Relaxed structures from a DFT study of an adlayer of atomic Si on Si/Ti-terminated C54-TiSi2(131) (axes a < b < c)

They can include metastable forms and reference structures, such as a clean host or a free molecule. Learned potentials proposed many of the starting structures, and made any amorphous part.

A slab (Si54Ti24), relaxed in rev-vdW-DF2 with the first 36 atoms held:
78
Lattice="11.2998 0 0 -0.3276 9.7828 0 0 0 25" pbc="T T F"
Ti 2.534 0.134 6.02
Si -0.004 1.211 6
Si 8.731 2.317 6.04
Ti 6.192 3.394 6.02
Si 3.653 4.472 6
Si 1.088 5.578 6.04
Ti 9.849 6.655 6.02
Si 7.311 7.733 6
Si 4.746 8.839 6.04
Si 6.667 0.95 6.575
Si 4.103 2.057 6.615
Ti 1.564 3.134 6.596
Si 10.325 4.211 6.575
Si 7.76 5.317 6.615
Ti 5.221 6.395 6.596
Si 2.682 7.472 6.575
Si 0.117 8.578 6.615
Ti 8.879 9.656 6.596
Si 4.083 0.167 8.302
Si 1.518 1.274 8.342
Ti 10.279 2.351 8.322
Si 7.74 3.428 8.302
Si 5.175 4.535 8.342
Ti 2.636 5.612 8.322
Si 0.098 6.689 8.302
Si 8.832 7.796 8.342
Ti 6.294 8.873 8.322
Si 8.189 1.013 8.918
Ti 5.651 2.09 8.898
Si 3.112 3.168 8.878
Si 0.547 4.274 8.918
Ti 9.308 5.351 8.898
Si 6.769 6.428 8.878
Si 4.204 7.535 8.918
Ti 1.666 8.612 8.898
Si 10.427 9.69 8.878
Si 5.623 0.211 10.585
Si 0.529 2.4 10.614
Si 9.287 3.479 10.637
Ti 6.717 4.566 10.642
Si 4.15 5.648 10.595
Si 7.852 8.874 10.592
Ti 3.047 1.329 10.652
Si 1.558 6.782 10.683
Ti 10.364 7.844 10.661
Si 3.176 8.666 11.149
Si 7.217 2.136 11.216
Si 4.617 3.256 11.224
Si 10.842 5.399 11.2
Ti 5.747 7.551 11.242
Si 0.94 0.008 11.276
Ti 9.731 1.03 11.261
Si 8.285 6.477 11.268
Ti 2.06 4.35 11.354
Ti 7.147 0.214 12.849
Si 4.703 1.309 12.762
Ti 10.821 3.515 12.898
Si 8.373 4.415 12.875
Si 5.707 5.682 12.946
Ti 3.134 6.796 12.88
Si 0.646 7.847 12.912
Si 2 2.475 13.014
Si 9.376 8.923 12.964
Si 4.677 8.752 13.292
Ti 2.585 0.076 13.548
Si -0.024 1.036 13.481
Ti 6.169 3.27 13.545
Ti 9.772 6.449 13.481
Si 8.747 2.081 13.637
Si 3.703 4.345 13.609
Si 7.333 7.554 13.588
Si 0.953 5.541 13.703
Si 3.886 2.208 14.838
Si 7.513 5.455 14.849
Si 6.885 1.416 15.171
Si 3.469 8.136 15.238
Si 2.778 5.803 15.324
Si 6.079 8.841 15.313

A slab (Si57Ti24), relaxed in rev-vdW-DF2 with the first 36 atoms held:
81
Lattice="11.2998 0 0 -0.3276 9.7828 0 0 0 25" pbc="T T F"
Ti 2.534 0.134 6.02
Si -0.004 1.211 6
Si 8.731 2.317 6.04
Ti 6.192 3.394 6.02
Si 3.653 4.472 6
Si 1.088 5.578 6.04
Ti 9.849 6.655 6.02
Si 7.311 7.733 6
Si 4.746 8.839 6.04
Si 6.667 0.95 6.575
Si 4.103 2.057 6.615
Ti 1.564 3.134 6.596
Si 10.325 4.211 6.575
Si 7.76 5.317 6.615
Ti 5.221 6.395 6.596
Si 2.682 7.472 6.575
Si 0.117 8.578 6.615
Ti 8.879 9.656 6.596
Si 4.083 0.167 8.302
Si 1.518 1.274 8.342
Ti 10.279 2.351 8.322
Si 7.74 3.428 8.302
Si 5.175 4.535 8.342
Ti 2.636 5.612 8.322
Si 0.098 6.689 8.302
Si 8.832 7.796 8.342
Ti 6.294 8.873 8.322
Si 8.189 1.013 8.918
Ti 5.651 2.09 8.898
Si 3.112 3.168 8.878
Si 0.547 4.274 8.918
Ti 9.308 5.351 8.898
Si 6.769 6.428 8.878
Si 4.204 7.535 8.918
Ti 1.666 8.612 8.898
Si 10.427 9.69 8.878
Si 5.606 0.216 10.618
Ti 3.055 1.313 10.644
Si 0.514 2.373 10.588
Si 9.247 3.473 10.617
Si 4.189 5.639 10.594
Si 1.621 6.734 10.599
Ti 10.369 7.836 10.632
Si 7.836 8.901 10.597
Ti 6.71 4.582 10.662
Si 7.179 2.137 11.211
Si 4.618 3.238 11.248
Si 10.826 5.386 11.158
Si 8.277 6.506 11.247
Si 3.199 8.655 11.198
Si 0.63 9.765 11.229
Ti 9.716 1.06 11.33
Ti 2.088 4.301 11.258
Ti 5.727 7.578 11.326
Si 4.684 1.245 12.812
Si 8.34 4.522 12.825
Si 0.692 7.813 12.793
Ti 7.139 0.225 12.877
Si 2.039 2.43 12.942
Ti 10.785 3.494 12.871
Ti 3.143 6.736 12.853
Si 5.687 5.702 13.008
Si 9.364 8.938 12.951
Si 0.995 5.478 13.351
Ti 2.507 0.02 13.53
Ti 6.153 3.277 13.549
Ti 9.835 6.532 13.546
Si 0.045 1.056 13.623
Si 8.64 2.223 13.622
Si 3.653 4.318 13.628
Si 7.36 7.59 13.606
Si 4.615 8.703 13.635
Si 3.831 2.211 14.871
Si 7.524 5.497 14.88
Si -0.13 8.726 14.881
Si 6.898 1.484 15.204
Si 2.741 7.955 15.186
Si 11.017 4.84 15.253
Si 10.373 2.495 15.361
Si 2.399 5.575 15.382
Si 6.289 8.919 15.387

A slab (Si57Ti24), relaxed in rev-vdW-DF2 with the first 36 atoms held:
81
Lattice="11.2998 0 0 -0.3276 9.7828 0 0 0 25" pbc="T T F"
Ti 2.534 0.134 6.02
Si -0.004 1.211 6
Si 8.731 2.317 6.04
Ti 6.192 3.394 6.02
Si 3.653 4.472 6
Si 1.088 5.578 6.04
Ti 9.849 6.655 6.02
Si 7.311 7.733 6
Si 4.746 8.839 6.04
Si 6.667 0.95 6.575
Si 4.103 2.057 6.615
Ti 1.564 3.134 6.596
Si 10.325 4.211 6.575
Si 7.76 5.317 6.615
Ti 5.221 6.395 6.596
Si 2.682 7.472 6.575
Si 0.117 8.578 6.615
Ti 8.879 9.656 6.596
Si 4.083 0.167 8.302
Si 1.518 1.274 8.342
Ti 10.279 2.351 8.322
Si 7.74 3.428 8.302
Si 5.175 4.535 8.342
Ti 2.636 5.612 8.322
Si 0.098 6.689 8.302
Si 8.832 7.796 8.342
Ti 6.294 8.873 8.322
Si 8.189 1.013 8.918
Ti 5.651 2.09 8.898
Si 3.112 3.168 8.878
Si 0.547 4.274 8.918
Ti 9.308 5.351 8.898
Si 6.769 6.428 8.878
Si 4.204 7.535 8.918
Ti 1.666 8.612 8.898
Si 10.427 9.69 8.878
Si 5.606 0.215 10.618
Ti 3.055 1.313 10.643
Si 0.514 2.374 10.589
Si 9.247 3.474 10.617
Si 4.189 5.639 10.594
Si 1.621 6.734 10.6
Ti 10.37 7.836 10.633
Si 7.836 8.9 10.598
Ti 6.71 4.582 10.662
Si 7.179 2.137 11.211
Si 4.618 3.238 11.248
Si 10.827 5.386 11.159
Si 8.277 6.506 11.247
Si 3.199 8.655 11.198
Si 0.631 9.766 11.229
Ti 9.715 1.06 11.33
Ti 2.088 4.301 11.258
Ti 5.727 7.578 11.325
Si 4.684 1.246 12.812
Si 8.34 4.523 12.824
Si 0.692 7.813 12.794
Ti 7.139 0.225 12.877
Si 2.039 2.429 12.941
Ti 10.785 3.495 12.872
Ti 3.143 6.736 12.854
Si 5.687 5.702 13.009
Si 9.364 8.939 12.953
Si 0.995 5.479 13.354
Ti 2.507 0.021 13.53
Ti 6.154 3.277 13.549
Ti 9.834 6.532 13.546
Si 0.044 1.058 13.624
Si 8.64 2.223 13.62
Si 3.654 4.316 13.626
Si 7.36 7.59 13.607
Si 4.615 8.704 13.633
Si 3.832 2.21 14.872
Si 7.522 5.495 14.88
Si -0.129 8.728 14.881
Si 6.9 1.486 15.205
Si 2.747 7.954 15.187
Si 11.012 4.84 15.254
Si 10.369 2.494 15.361
Si 2.406 5.575 15.381
Si 6.289 8.92 15.388

A slab (Si57Ti24), relaxed in rev-vdW-DF2 with the first 36 atoms held:
81
Lattice="11.2998 0 0 -0.3276 9.7828 0 0 0 25" pbc="T T F"
Ti 2.534 0.134 6.02
Si -0.004 1.211 6
Si 8.731 2.317 6.04
Ti 6.192 3.394 6.02
Si 3.653 4.472 6
Si 1.088 5.578 6.04
Ti 9.849 6.655 6.02
Si 7.311 7.733 6
Si 4.746 8.839 6.04
Si 6.667 0.95 6.575
Si 4.103 2.057 6.615
Ti 1.564 3.134 6.596
Si 10.325 4.211 6.575
Si 7.76 5.317 6.615
Ti 5.221 6.395 6.596
Si 2.682 7.472 6.575
Si 0.117 8.578 6.615
Ti 8.879 9.656 6.596
Si 4.083 0.167 8.302
Si 1.518 1.274 8.342
Ti 10.279 2.351 8.322
Si 7.74 3.428 8.302
Si 5.175 4.535 8.342
Ti 2.636 5.612 8.322
Si 0.098 6.689 8.302
Si 8.832 7.796 8.342
Ti 6.294 8.873 8.322
Si 8.189 1.013 8.918
Ti 5.651 2.09 8.898
Si 3.112 3.168 8.878
Si 0.547 4.274 8.918
Ti 9.308 5.351 8.898
Si 6.769 6.428 8.878
Si 4.204 7.535 8.918
Ti 1.666 8.612 8.898
Si 10.427 9.69 8.878
Si 5.59 0.213 10.617
Si 0.531 2.379 10.594
Si 9.264 3.474 10.599
Ti 6.712 4.575 10.633
Si 4.179 5.639 10.597
Si 1.621 6.738 10.618
Ti 10.37 7.835 10.644
Si 7.83 8.896 10.589
Ti 3.053 1.321 10.662
Si 7.17 2.126 11.159
Si 4.62 3.245 11.247
Si 10.841 5.395 11.198
Si 8.273 6.505 11.229
Si 3.195 8.659 11.211
Si 0.633 9.76 11.247
Ti 9.731 1.04 11.258
Ti 2.07 4.317 11.326
Ti 5.731 7.582 11.33
Si 4.684 1.262 12.824
Si 8.335 4.551 12.794
Si 0.7 7.767 12.811
Ti 7.128 0.233 12.871
Ti 10.787 3.475 12.853
Ti 3.155 6.747 12.877
Si 9.354 8.953 12.942
Si 2.031 2.441 13.008
Si 5.708 5.677 12.951
Si 8.638 2.216 13.356
Ti 2.497 0.016 13.549
Ti 6.176 3.272 13.546
Ti 9.822 6.543 13.529
Si -0.003 1.057 13.628
Si 3.702 4.33 13.606
Si 0.957 5.443 13.635
Si 7.36 7.579 13.624
Si 4.656 8.745 13.622
Si 3.867 2.235 14.88
Si 7.513 5.466 14.881
Si -0.153 8.732 14.871
Si 10.384 4.697 15.186
Si 2.912 8.006 15.204
Si 7.353 1.578 15.254
Si 10.052 2.318 15.382
Si 2.631 5.658 15.387
Si 6.386 9.016 15.363

A slab (Si60Ti24), relaxed in rev-vdW-DF2 with the first 36 atoms held:
84
Lattice="11.2998 0 0 -0.3276 9.7828 0 0 0 25" pbc="T T F"
Ti 2.534 0.134 6.02
Si -0.004 1.211 6
Si 8.731 2.317 6.04
Ti 6.192 3.394 6.02
Si 3.653 4.472 6
Si 1.088 5.578 6.04
Ti 9.849 6.655 6.02
Si 7.311 7.733 6
Si 4.746 8.839 6.04
Si 6.667 0.95 6.575
Si 4.103 2.057 6.615
Ti 1.564 3.134 6.596
Si 10.325 4.211 6.575
Si 7.76 5.317 6.615
Ti 5.221 6.395 6.596
Si 2.682 7.472 6.575
Si 0.117 8.578 6.615
Ti 8.879 9.656 6.596
Si 4.083 0.167 8.302
Si 1.518 1.274 8.342
Ti 10.279 2.351 8.322
Si 7.74 3.428 8.302
Si 5.175 4.535 8.342
Ti 2.636 5.612 8.322
Si 0.098 6.689 8.302
Si 8.832 7.796 8.342
Ti 6.294 8.873 8.322
Si 8.189 1.013 8.918
Ti 5.651 2.09 8.898
Si 3.112 3.168 8.878
Si 0.547 4.274 8.918
Ti 9.308 5.351 8.898
Si 6.769 6.428 8.878
Si 4.204 7.535 8.918
Ti 1.666 8.612 8.898
Si 10.427 9.69 8.878
Si 0.508 2.378 10.595
Si 9.271 3.456 10.615
Si 4.192 5.656 10.573
Si 1.622 6.732 10.605
Si 7.834 8.916 10.603
Si 5.59 0.26 10.663
Ti 3.041 1.326 10.652
Ti 6.723 4.594 10.66
Ti 10.357 7.84 10.682
Si 3.193 8.665 11.106
Si 7.189 2.143 11.205
Si 4.635 3.228 11.199
Si 10.826 5.381 11.165
Si 0.618 9.773 11.202
Ti 9.715 1.045 11.342
Ti 2.089 4.293 11.27
Si 8.278 6.508 11.293
Ti 5.744 7.591 11.277
Si 8.396 4.501 12.827
Ti 3.181 6.813 12.831
Si 0.703 7.808 12.81
Ti 7.099 0.298 12.937
Si 4.602 1.369 12.922
Ti 10.82 3.513 12.926
Si 9.216 8.895 12.948
Si 1.953 2.411 12.975
Si 5.696 5.765 12.957
Si 3.734 4.374 13.32
Si 1.049 5.517 13.33
Si 4.649 8.821 13.34
Ti 2.178 9.735 13.433
Si 11.259 0.985 13.477
Ti 6.157 3.341 13.461
Si 8.686 2.212 13.602
Ti 9.857 6.513 13.654
Si 7.257 7.613 13.732
Si 7.537 5.391 14.828
Si -0.106 8.789 14.866
Si 7.095 1.532 15.237
Si 0.512 2.785 15.198
Si 3.468 8.013 15.244
Si 2.699 1.826 15.3
Si 2.688 5.662 15.304
Si 6.056 8.933 15.444
Si 4.214 3.654 15.544
Si 0.03 5.09 15.467
Si 1.842 9.462 16.21
Si 6.51 3.626 16.263

A slab (Si60Ti24), relaxed in rev-vdW-DF2 with the first 36 atoms held:
84
Lattice="11.2998 0 0 -0.3276 9.7828 0 0 0 25" pbc="T T F"
Ti 2.534 0.134 6.02
Si -0.004 1.211 6
Si 8.731 2.317 6.04
Ti 6.192 3.394 6.02
Si 3.653 4.472 6
Si 1.088 5.578 6.04
Ti 9.849 6.655 6.02
Si 7.311 7.733 6
Si 4.746 8.839 6.04
Si 6.667 0.95 6.575
Si 4.103 2.057 6.615
Ti 1.564 3.134 6.596
Si 10.325 4.211 6.575
Si 7.76 5.317 6.615
Ti 5.221 6.395 6.596
Si 2.682 7.472 6.575
Si 0.117 8.578 6.615
Ti 8.879 9.656 6.596
Si 4.083 0.167 8.302
Si 1.518 1.274 8.342
Ti 10.279 2.351 8.322
Si 7.74 3.428 8.302
Si 5.175 4.535 8.342
Ti 2.636 5.612 8.322
Si 0.098 6.689 8.302
Si 8.832 7.796 8.342
Ti 6.294 8.873 8.322
Si 8.189 1.013 8.918
Ti 5.651 2.09 8.898
Si 3.112 3.168 8.878
Si 0.547 4.274 8.918
Ti 9.308 5.351 8.898
Si 6.769 6.428 8.878
Si 4.204 7.535 8.918
Ti 1.666 8.612 8.898
Si 10.427 9.69 8.878
Si 5.588 0.238 10.645
Si 0.518 2.41 10.607
Si 9.258 3.476 10.626
Si 4.195 5.652 10.599
Si 1.617 6.739 10.624
Ti 10.365 7.823 10.64
Si 7.815 8.879 10.558
Ti 3.049 1.357 10.711
Ti 6.726 4.587 10.678
Si 3.197 8.676 11.142
Si 0.626 9.763 11.15
Ti 9.722 1.031 11.186
Si 7.176 2.12 11.165
Si 10.83 5.373 11.165
Si 8.286 6.5 11.247
Si 4.648 3.255 11.256
Ti 2.101 4.299 11.315
Ti 5.726 7.588 11.308
Si 0.68 7.83 12.778
Si 9.204 8.901 12.795
Ti 7.106 0.228 12.882
Si 4.655 1.337 12.916
Si 8.402 4.557 12.864
Ti 3.16 6.82 12.858
Ti 10.821 3.521 13
Si 5.703 5.73 13.002
Si 1.956 2.454 13.053
Si -0.034 1.005 13.234
Si 8.676 2.173 13.351
Si 1.044 5.559 13.353
Ti 2.44 0.001 13.457
Si 4.641 8.81 13.492
Ti 6.241 3.303 13.571
Si 3.691 4.408 13.593
Ti 9.851 6.58 13.582
Si 7.306 7.573 13.661
Si 7.556 5.479 14.91
Si 10.88 8.962 14.852
Si 4.426 2.629 15.096
Si 3.172 7.994 15.191
Si 7.408 1.487 15.301
Si 9.896 1.425 15.444
Si 2.562 5.684 15.376
Si 6.262 8.97 15.373
Si 2.313 1.773 15.507
Si -0.015 5.306 15.461
Si 0.298 3.012 15.565
Si 1.575 9.373 16.227

A slab (Si60Ti24), relaxed in rev-vdW-DF2 with the first 36 atoms held:
84
Lattice="11.2998 0 0 -0.3276 9.7828 0 0 0 25" pbc="T T F"
Ti 2.534 0.134 6.02
Si -0.004 1.211 6
Si 8.731 2.317 6.04
Ti 6.192 3.394 6.02
Si 3.653 4.472 6
Si 1.088 5.578 6.04
Ti 9.849 6.655 6.02
Si 7.311 7.733 6
Si 4.746 8.839 6.04
Si 6.667 0.95 6.575
Si 4.103 2.057 6.615
Ti 1.564 3.134 6.596
Si 10.325 4.211 6.575
Si 7.76 5.317 6.615
Ti 5.221 6.395 6.596
Si 2.682 7.472 6.575
Si 0.117 8.578 6.615
Ti 8.879 9.656 6.596
Si 4.083 0.167 8.302
Si 1.518 1.274 8.342
Ti 10.279 2.351 8.322
Si 7.74 3.428 8.302
Si 5.175 4.535 8.342
Ti 2.636 5.612 8.322
Si 0.098 6.689 8.302
Si 8.832 7.796 8.342
Ti 6.294 8.873 8.322
Si 8.189 1.013 8.918
Ti 5.651 2.09 8.898
Si 3.112 3.168 8.878
Si 0.547 4.274 8.918
Ti 9.308 5.351 8.898
Si 6.769 6.428 8.878
Si 4.204 7.535 8.918
Ti 1.666 8.612 8.898
Si 10.427 9.69 8.878
Si 5.617 0.226 10.638
Si 0.52 2.392 10.579
Si 9.25 3.494 10.636
Si 4.177 5.64 10.571
Si 1.623 6.729 10.594
Ti 10.368 7.849 10.648
Si 7.834 8.892 10.569
Ti 3.062 1.328 10.68
Ti 6.714 4.578 10.682
Ti 9.73 1.065 11.244
Si 7.201 2.141 11.215
Si 4.631 3.239 11.229
Si 10.816 5.393 11.156
Si 3.207 8.656 11.155
Si 0.642 9.773 11.187
Ti 2.087 4.292 11.285
Si 8.284 6.484 11.294
Ti 5.731 7.571 11.326
Si 4.663 1.244 12.845
Ti 3.14 6.776 12.847
Si 0.696 7.812 12.772
Ti 7.14 0.243 12.881
Ti 10.811 3.515 12.897
Si 5.567 5.668 12.934
Si 9.257 8.979 12.857
Si 1.974 2.398 12.952
Si 8.393 4.522 12.971
Si 1.008 5.513 13.339
Si 11.25 1.05 13.442
Si 8.702 2.162 13.541
Ti 6.157 3.26 13.545
Si 7.354 7.565 13.452
Ti 2.153 9.757 13.48
Si 3.609 4.342 13.603
Ti 9.83 6.596 13.613
Si 4.658 8.719 13.599
Si -0.247 8.771 14.771
Si 7.048 5.254 14.907
Si 4.298 2.406 14.999
Si 2.975 7.864 15.169
Si 11.123 4.959 15.303
Si 6.375 8.998 15.34
Si 7.295 1.515 15.351
Si 2.423 5.533 15.406
Si 2.09 1.793 15.492
Si 10.998 2.561 15.512
Si 8.041 7.214 15.751
Si 1.55 9.365 16.273

A slab (Si63Ti24), relaxed in rev-vdW-DF2 with the first 36 atoms held:
87
Lattice="11.2998 0 0 -0.3276 9.7828 0 0 0 25" pbc="T T F"
Ti 2.534 0.134 6.02
Si -0.004 1.211 6
Si 8.731 2.317 6.04
Ti 6.192 3.394 6.02
Si 3.653 4.472 6
Si 1.088 5.578 6.04
Ti 9.849 6.655 6.02
Si 7.311 7.733 6
Si 4.746 8.839 6.04
Si 6.667 0.95 6.575
Si 4.103 2.057 6.615
Ti 1.564 3.134 6.596
Si 10.325 4.211 6.575
Si 7.76 5.317 6.615
Ti 5.221 6.395 6.596
Si 2.682 7.472 6.575
Si 0.117 8.578 6.615
Ti 8.879 9.656 6.596
Si 4.083 0.167 8.302
Si 1.518 1.274 8.342
Ti 10.279 2.351 8.322
Si 7.74 3.428 8.302
Si 5.175 4.535 8.342
Ti 2.636 5.612 8.322
Si 0.098 6.689 8.302
Si 8.832 7.796 8.342
Ti 6.294 8.873 8.322
Si 8.189 1.013 8.918
Ti 5.651 2.09 8.898
Si 3.112 3.168 8.878
Si 0.547 4.274 8.918
Ti 9.308 5.351 8.898
Si 6.769 6.428 8.878
Si 4.204 7.535 8.918
Ti 1.666 8.612 8.898
Si 10.427 9.69 8.878
Si 5.605 0.203 10.618
Si 0.53 2.391 10.573
Si 4.167 5.647 10.598
Si 7.841 8.898 10.594
Ti 3.065 1.317 10.656
Si 9.246 3.511 10.661
Ti 6.713 4.584 10.659
Si 1.61 6.756 10.662
Ti 10.374 7.859 10.669
Si 7.182 2.121 11.099
Ti 9.743 1.043 11.218
Si 4.629 3.236 11.175
Si 10.842 5.41 11.196
Si 8.296 6.488 11.227
Si 3.197 8.644 11.196
Si 0.659 9.757 11.242
Ti 2.065 4.322 11.28
Ti 5.742 7.547 11.305
Si 4.705 1.254 12.783
Ti 7.145 0.268 12.86
Si 1.953 2.433 12.886
Ti 10.768 3.509 12.888
Si 8.294 4.605 12.923
Ti 3.138 6.761 12.945
Si 0.663 7.844 12.92
Si 5.62 5.643 12.969
Si 9.335 9.017 12.987
Si 8.654 2.238 13.228
Si 7.405 7.617 13.311
Si 0.032 1.067 13.421
Si 3.599 4.288 13.371
Ti 6.184 3.207 13.494
Si 0.991 5.473 13.518
Si 4.69 8.761 13.475
Ti 2.563 0.045 13.634
Ti 9.806 6.577 13.584
Si 3.982 2.434 14.833
Si 7.66 1.493 15.288
Si 10.167 2.313 15.347
Si 10.934 4.621 15.294
Si 6.107 5.172 15.346
Si 0.025 8.012 15.38
Si 6.392 9.007 15.366
Si 3.694 5.454 15.494
Si 2.317 7.297 15.46
Si 7.729 6.876 15.566
Si 0.614 0.553 15.699
Si 3.873 9.014 15.861
Si 6.01 2.965 16.223
Si 2.851 1.091 16.395
Si 9.92 6.457 16.442

A slab (Si63Ti24), relaxed in rev-vdW-DF2 with the first 36 atoms held:
87
Lattice="11.2998 0 0 -0.3276 9.7828 0 0 0 25" pbc="T T F"
Ti 2.534 0.134 6.02
Si -0.004 1.211 6
Si 8.731 2.317 6.04
Ti 6.192 3.394 6.02
Si 3.653 4.472 6
Si 1.088 5.578 6.04
Ti 9.849 6.655 6.02
Si 7.311 7.733 6
Si 4.746 8.839 6.04
Si 6.667 0.95 6.575
Si 4.103 2.057 6.615
Ti 1.564 3.134 6.596
Si 10.325 4.211 6.575
Si 7.76 5.317 6.615
Ti 5.221 6.395 6.596
Si 2.682 7.472 6.575
Si 0.117 8.578 6.615
Ti 8.879 9.656 6.596
Si 4.083 0.167 8.302
Si 1.518 1.274 8.342
Ti 10.279 2.351 8.322
Si 7.74 3.428 8.302
Si 5.175 4.535 8.342
Ti 2.636 5.612 8.322
Si 0.098 6.689 8.302
Si 8.832 7.796 8.342
Ti 6.294 8.873 8.322
Si 8.189 1.013 8.918
Ti 5.651 2.09 8.898
Si 3.112 3.168 8.878
Si 0.547 4.274 8.918
Ti 9.308 5.351 8.898
Si 6.769 6.428 8.878
Si 4.204 7.535 8.918
Ti 1.666 8.612 8.898
Si 10.427 9.69 8.878
Si 5.615 0.197 10.601
Ti 3.069 1.31 10.639
Si 0.529 2.39 10.583
Si 4.156 5.654 10.617
Si 7.852 8.905 10.587
Si 9.236 3.513 10.667
Ti 6.703 4.592 10.673
Si 1.602 6.745 10.658
Ti 10.378 7.861 10.666
Si 7.179 2.136 11.104
Ti 9.74 1.052 11.228
Si 4.601 3.259 11.222
Si 10.815 5.397 11.156
Si 8.299 6.489 11.221
Si 3.189 8.628 11.172
Si 0.657 9.769 11.235
Ti 2.077 4.313 11.288
Ti 5.753 7.539 11.286
Ti 7.172 0.289 12.837
Si 4.709 1.307 12.789
Si 1.956 2.429 12.879
Ti 10.772 3.501 12.894
Si 8.286 4.607 12.94
Si 0.637 7.877 12.929
Si 5.605 5.663 12.996
Ti 3.117 6.793 13.039
Si 9.353 9.013 12.973
Si 8.663 2.254 13.264
Si 7.396 7.63 13.303
Si 4.719 8.798 13.302
Si 3.599 4.284 13.446
Si 0.946 5.497 13.369
Si 0.05 1.044 13.462
Ti 6.186 3.216 13.498
Ti 2.578 0.069 13.576
Ti 9.797 6.567 13.588
Si 3.948 2.353 14.857
Si 7.623 1.49 15.298
Si 10.951 4.62 15.302
Si 6.412 8.999 15.288
Si 10.232 2.268 15.401
Si 6.128 5.139 15.377
Si 0.064 7.911 15.376
Si 3.937 6.13 15.537
Si 7.702 6.872 15.546
Si 3.974 8.493 15.559
Si 0.729 0.429 15.7
Si 1.635 6.084 15.654
Si 5.942 2.935 16.245
Si 3.017 0.659 16.33
Si 9.839 6.463 16.425

A slab (Si63Ti24), relaxed in rev-vdW-DF2 with the first 36 atoms held:
87
Lattice="11.2998 0 0 -0.3276 9.7828 0 0 0 25" pbc="T T F"
Ti 2.534 0.134 6.02
Si -0.004 1.211 6
Si 8.731 2.317 6.04
Ti 6.192 3.394 6.02
Si 3.653 4.472 6
Si 1.088 5.578 6.04
Ti 9.849 6.655 6.02
Si 7.311 7.733 6
Si 4.746 8.839 6.04
Si 6.667 0.95 6.575
Si 4.103 2.057 6.615
Ti 1.564 3.134 6.596
Si 10.325 4.211 6.575
Si 7.76 5.317 6.615
Ti 5.221 6.395 6.596
Si 2.682 7.472 6.575
Si 0.117 8.578 6.615
Ti 8.879 9.656 6.596
Si 4.083 0.167 8.302
Si 1.518 1.274 8.342
Ti 10.279 2.351 8.322
Si 7.74 3.428 8.302
Si 5.175 4.535 8.342
Ti 2.636 5.612 8.322
Si 0.098 6.689 8.302
Si 8.832 7.796 8.342
Ti 6.294 8.873 8.322
Si 8.189 1.013 8.918
Ti 5.651 2.09 8.898
Si 3.112 3.168 8.878
Si 0.547 4.274 8.918
Ti 9.308 5.351 8.898
Si 6.769 6.428 8.878
Si 4.204 7.535 8.918
Ti 1.666 8.612 8.898
Si 10.427 9.69 8.878
Ti 3.06 1.33 10.647
Si 0.521 2.382 10.596
Si 9.281 3.463 10.636
Si 4.18 5.649 10.57
Si 1.613 6.743 10.632
Si 7.83 8.915 10.592
Si 5.588 0.256 10.655
Ti 6.723 4.585 10.66
Ti 10.354 7.85 10.704
Si 3.194 8.655 11.1
Si 7.19 2.134 11.177
Si 4.637 3.235 11.203
Si 10.838 5.391 11.178
Si 8.274 6.499 11.234
Ti 5.739 7.58 11.225
Si 0.644 9.765 11.214
Ti 9.727 1.032 11.318
Ti 2.091 4.302 11.301
Si 8.384 4.499 12.84
Ti 7.098 0.281 12.9
Si 4.626 1.393 12.918
Si 2.016 2.404 12.948
Ti 10.814 3.521 12.927
Si 5.628 5.742 12.894
Ti 3.164 6.818 12.864
Si 0.695 7.804 12.887
Si 9.189 8.944 13.014
Si 4.659 8.831 13.256
Si 0.034 1.021 13.393
Si 3.717 4.372 13.35
Si 1.047 5.508 13.443
Ti 2.222 9.764 13.447
Ti 6.175 3.329 13.532
Si 7.194 7.588 13.508
Si 8.689 2.167 13.551
Ti 9.789 6.515 13.554
Si 7.418 5.459 14.825
Si 0.329 9.008 15.01
Si 3.686 8.038 15.269
Si 6.956 1.479 15.358
Si 2.433 1.953 15.387
Si -0.022 2.494 15.439
Si 11.092 4.914 15.413
Si 2.709 5.755 15.355
Si 6.113 8.835 15.39
Si 9.424 8.545 15.498
Si 4.062 3.688 15.581
Si 9.274 1.135 15.813
Si 6.332 3.644 16.329
Si 9.205 6.253 16.293
Si 2.216 9.571 16.32
